Relaxed structures: SrAu2SnSe4

In SrAu2SnSe4, a fraction x of the Se atoms was replaced by S. Every composition used one cell of 8 atoms with 4 of these sites, and the atoms and the lattice relaxed.

SrAu2SnSe3S (P1), relaxed in r2SCAN (VASP):
8
Lattice="-3.2691 3.9831 4.3801 3.3403 -3.7498 4.2125 3.3851 3.8489 -4.1534" pbc="T T T"
Se 1.485 5.467 -1.345
Au 3.325 2.455 0.085
Sr 0.24 0.01 0.236
S 1.438 2.468 1.432
Se 1.937 -1.442 2.843
Sn 3.369 0.15 4.28
Au 0.013 1.642 4.317
Se 1.96 1.661 5.795

SrAu2SnSe2S2 (C2), relaxed in r2SCAN (VASP) (doubtful: it relaxed to a cell whose proportions differ from the given one's by over 8%):
{"group": "C2", "cell": {"a": 9.809, "b": 8.784, "c": 6.644, "beta": 128.91}, "sites": [["Au", "4c", 0.2004, 0.4936, 0.2015], ["S", "4c", 0.1847, 0.6499, 0.468], ["Se", "4c", 0.2132, 0.3308, 0.9176], ["Sn", "2b", 0, 0.4865, 0.5], ["Sr", "2a", 0, 0.0648, 0]]}

SrAu2SnSeS3 (P1), unstable to distortion according to a learned potential, relaxed in r2SCAN (VASP):
8
Lattice="-3.3532 4.0899 4.3795 3.3255 -3.7391 4.0275 3.261 3.6603 -4.0476" pbc="T T T"
S 1.341 5.365 -1.107
Au 3.147 2.323 0.107
S 1.3 2.388 1.496
Se 1.848 -1.378 2.706
Sn 3.24 0.156 4.218
Au -0.033 1.679 4.291
Sr -3.1 4.078 4.34
S 1.882 1.647 5.6

SrAu2SnS4 (I222), unstable to distortion according to a learned potential, relaxed in PBEsol (GPAW):
{"group": "I222", "cell": {"a": 6.503, "b": 7.632, "c": 7.89}, "sites": [["Au", "4h", 0, 0.1929, 0.5], ["S", "8k", 0.2102, 0.3076, 0.1744], ["Sn", "2d", 0, 0.5, 0], ["Sr", "2a", 0, 0, 0]]}
